Relaxed surfaces of YAgCd2 (Cmcm)

Miller indices refer to the conventional cell with roughly a = 6.3 Å, b = 11.7 Å, c = 5.0 Å. A slab's termination, or an adsorbate's site, needn't be the most stable one. Unless it was free, the lattice is the bulk crystal's, which may come from another functional.

A (010) slab (4 Ag, 8 Cd and 4 Y atoms), relaxed in r2SCAN+rVV10:
16
Lattice="4.7549 0 0 0 6.1733 0 0 0 25.6441" pbc="T T F"
Cd 3.566 1.579 7.654
Cd 3.566 4.594 7.654
Ag 1.189 0 8.366
Y 1.189 3.087 9.221
Y 3.566 0 10.357
Ag 3.566 3.087 11.177
Cd 1.189 1.483 11.979
Cd 1.189 4.69 11.979
Cd 3.566 1.483 13.665
Cd 3.566 4.69 13.665
Ag 1.189 3.087 14.467
Y 1.189 0 15.288
Y 3.566 3.087 16.423
Ag 3.566 0 17.278
Cd 1.189 1.579 17.991
Cd 1.189 4.594 17.991

A (010) slab with Ag2Cd6 beyond the crystal's formula (4 Ag, 10 Cd and 2 Y atoms), relaxed in r2SCAN+rVV10:
16
Lattice="4.7549 0 0 0 6.1733 0 0 0 26.0694" pbc="T T F"
Cd 3.566 0 8.249
Ag 3.566 3.087 8.423
Cd 1.189 1.548 8.945
Cd 1.189 4.626 8.945
Cd 3.566 1.519 10.905
Cd 3.566 4.654 10.905
Ag 1.189 3.087 11.529
Y 1.189 0 12.433
Y 3.566 3.087 13.636
Ag 3.566 0 14.54
Cd 1.189 1.567 15.165
Cd 1.189 4.606 15.165
Cd 3.566 1.539 17.125
Cd 3.566 4.634 17.125
Ag 1.189 0 17.647
Cd 1.189 3.087 17.821

A (010) slab with Ag3Y beyond the crystal's formula (10 Ag, 14 Cd and 8 Y atoms), relaxed in r2SCAN+rVV10:
32
Lattice="6.1733 0 0 0 9.5099 0 0 0 25.6441" pbc="T T F"
Cd 1.56 1.192 7.651
Cd 1.639 5.947 7.676
Cd 4.62 5.947 7.667
Ag 4.613 1.189 7.804
Ag 0.049 3.58 8.337
Ag 0.048 8.312 8.374
Y 3.141 3.518 9.216
Y 3.138 8.375 9.212
Y 6.16 1.208 10.353
Y 0.008 5.925 10.368
Ag 3.091 5.947 11.145
Ag 3.081 1.186 11.246
Cd 1.485 8.323 11.946
Cd 1.5 3.565 11.984
Cd 4.691 3.563 12.003
Cd 4.714 8.324 11.963
Cd 1.482 5.947 13.641
Cd 1.459 1.186 13.681
Cd 4.688 1.187 13.698
Cd 4.673 5.945 13.66
Ag 3.093 8.324 14.399
Ag 3.083 3.562 14.499
Y 6.166 3.585 15.276
Y 0.014 8.302 15.291
Y 3.035 1.135 16.432
Y 3.033 5.992 16.428
Ag 6.125 1.198 17.27
Ag 6.125 5.929 17.307
Ag 1.56 8.32 17.84
Cd 1.553 3.563 17.977
Cd 4.534 3.563 17.968
Cd 4.613 8.318 17.993

A (010) slab with Cd4 beyond the crystal's formula (8 Ag, 20 Cd and 8 Y atoms), relaxed in r2SCAN+rVV10:
36
Lattice="6.1733 0 0 0 9.5099 0 0 0 28.9909" pbc="T T F"
Cd 1.506 8.313 7.765
Cd 4.667 8.313 7.765
Cd 1.582 1.29 9.317
Cd 4.592 1.29 9.317
Cd 1.589 5.843 9.336
Cd 4.584 5.843 9.336
Ag 0 3.567 10.016
Ag 0 8.324 10.223
Y 3.087 8.336 10.756
Y 3.087 3.553 10.953
Y 0 1.233 12.073
Y 0 5.9 12.081
Ag 3.087 1.161 12.837
Ag 3.087 5.971 12.785
Cd 1.505 8.332 13.616
Cd 4.669 8.332 13.616
Cd 1.503 3.553 13.702
Cd 4.671 3.553 13.702
Cd 1.503 5.957 15.289
Cd 4.671 5.957 15.289
Cd 1.505 1.178 15.375
Cd 4.669 1.178 15.375
Ag 3.087 3.539 16.206
Ag 3.087 8.349 16.154
Y 0 3.609 16.91
Y 0 8.277 16.918
Y 3.087 5.957 18.038
Y 3.087 1.174 18.235
Ag 0 1.186 18.768
Ag 0 5.943 18.975
Cd 1.589 3.667 19.655
Cd 4.584 3.667 19.655
Cd 1.582 8.22 19.674
Cd 4.592 8.22 19.674
Cd 1.506 1.197 21.225
Cd 4.667 1.197 21.225

A (010) slab with Cd6 beyond the crystal's formula (2 Ag, 10 Cd and 2 Y atoms), relaxed in r2SCAN+rVV10:
14
Lattice="4.7549 0 0 0 6.1733 0 0 0 24.6721" pbc="T T F"
Cd 3.566 0 7.657
Cd 1.189 1.608 8.441
Cd 1.189 4.565 8.441
Cd 3.566 1.593 10.226
Cd 3.566 4.58 10.226
Ag 1.189 0 11.012
Y 1.189 3.087 11.696
Y 3.566 0 12.976
Ag 3.566 3.087 13.66
Cd 1.189 1.494 14.446
Cd 1.189 4.68 14.446
Cd 3.566 1.479 16.231
Cd 3.566 4.695 16.231
Cd 1.189 3.087 17.015

A (010) slab with Cd6Y2 beyond the crystal's formula (6 Ag, 18 Cd and 8 Y atoms), relaxed in r2SCAN+rVV10:
32
Lattice="7.7923 0 0 1.9892 7.5341 0 0 0 28.9909" pbc="T T F"
Cd 0.56 1.907 9.348
Cd 2.887 3.747 9.348
Cd 5.425 5.702 9.347
Cd 7.798 7.483 9.348
Cd 5.619 2.826 9.997
Ag 2.716 6.594 9.984
Y 3.144 0.92 10.898
Y 8.093 4.733 10.899
Y 7.1 0.902 12.044
Y 4.136 4.751 12.051
Ag 1.719 2.824 12.853
Ag 6.615 6.594 12.855
Cd 4.457 1.921 13.63
Cd 6.789 3.717 13.629
Cd 1.525 5.688 13.679
Cd 3.896 7.514 13.678
Cd 2.984 3.787 15.313
Cd 5.355 5.613 15.312
Cd 5.894 0.05 15.362
Cd 8.226 1.846 15.361
Ag 3.171 0.943 16.138
Ag 8.057 4.707 16.136
Y 5.583 2.865 16.947
Y 2.744 6.55 16.94
Y 1.747 2.847 18.092
Y 6.579 6.568 18.092
Cd 7.064 0.941 18.994
Ag 4.164 4.707 19.007
Cd 2.004 0.02 19.643
Cd 4.331 1.86 19.643
Cd 6.874 3.818 19.643
Cd 9.247 5.599 19.644

A (010) slab with Cd10Y2 beyond the crystal's formula (6 Ag, 22 Cd and 8 Y atoms), relaxed in r2SCAN+rVV10:
36
Lattice="6.1733 0 0 0 9.5099 0 0 0 28.9909" pbc="T T F"
Cd 1.498 8.31 7.737
Cd 4.659 8.31 7.74
Cd 1.603 1.238 9.337
Cd 4.569 1.238 9.339
Cd 1.611 5.888 9.359
Cd 4.561 5.889 9.361
Cd 6.172 3.566 9.939
Ag 6.172 8.32 10.186
Y 3.084 8.333 10.786
Y 3.085 3.55 10.925
Y 0 1.19 12.086
Y 0 5.94 12.099
Ag 3.086 1.165 12.831
Ag 3.086 5.963 12.794
Cd 1.511 8.324 13.641
Cd 4.661 8.324 13.639
Cd 1.503 3.56 13.677
Cd 4.67 3.56 13.675
Cd 4.671 5.95 15.314
Cd 1.503 5.95 15.316
Cd 1.512 1.186 15.352
Cd 4.662 1.186 15.35
Ag 3.087 3.547 16.197
Ag 3.087 8.345 16.16
Y 0 3.57 16.891
Y 0 8.32 16.905
Y 3.088 5.96 18.066
Y 3.089 1.177 18.205
Ag 0.002 1.19 18.805
Cd 0.002 5.944 19.051
Cd 1.612 3.621 19.63
Cd 4.562 3.621 19.631
Cd 1.605 8.272 19.652
Cd 4.57 8.272 19.653
Cd 1.514 1.2 21.251
Cd 4.676 1.199 21.254

A (010) slab with Cd2 beyond the crystal's formula (8 Ag, 18 Cd and 8 Y atoms), relaxed in r2SCAN+rVV10:
34
Lattice="4.7549 0 0 0 12.3466 0 0 0 28.9909" pbc="T T F"
Cd 1.189 3.077 8.003
Cd 3.566 1.591 9.265
Cd 3.566 4.574 9.265
Cd 3.566 7.743 9.306
Cd 3.566 10.77 9.307
Ag 1.189 0.035 9.943
Ag 1.189 6.132 9.944
Y 1.189 9.256 10.842
Y 1.189 3.083 10.973
Y 3.566 6.172 12.001
Y 3.566 12.344 12.002
Ag 3.566 9.258 12.784
Ag 3.566 3.084 12.872
Cd 1.189 7.671 13.632
Cd 1.189 10.843 13.63
Cd 1.189 1.458 13.699
Cd 1.189 4.71 13.697
Cd 3.566 7.637 15.294
Cd 3.566 10.888 15.292
Cd 3.566 1.503 15.36
Cd 3.566 4.675 15.359
Ag 1.189 9.263 16.118
Ag 1.189 3.089 16.207
Y 1.189 0.003 16.989
Y 1.189 6.175 16.989
Y 3.566 9.264 18.018
Y 3.566 3.091 18.149
Ag 3.566 6.215 19.047
Ag 3.566 12.312 19.047
Cd 1.189 1.576 19.683
Cd 1.189 4.604 19.685
Cd 1.189 7.773 19.726
Cd 1.189 10.755 19.726
Cd 3.566 9.269 20.988

A (010) slab with Cd4 beyond the crystal's formula (4 Ag, 12 Cd and 4 Y atoms), relaxed in r2SCAN+rVV10:
20
Lattice="4.7549 0 0 0 6.1733 0 0 0 28.9909" pbc="T T F"
Cd 1.189 1.524 7.706
Cd 1.189 4.649 7.706
Cd 3.566 1.567 9.383
Cd 3.566 4.606 9.383
Ag 1.189 0 10.18
Y 1.189 3.087 10.824
Y 3.566 0 12.134
Ag 3.566 3.087 12.8
Cd 1.189 1.521 13.657
Cd 1.189 4.652 13.657
Cd 3.566 1.521 15.334
Cd 3.566 4.652 15.334
Ag 1.189 3.087 16.19
Y 1.189 0 16.857
Y 3.566 3.087 18.166
Ag 3.566 0 18.811
Cd 1.189 1.567 19.608
Cd 1.189 4.606 19.608
Cd 3.566 1.524 21.285
Cd 3.566 4.649 21.285
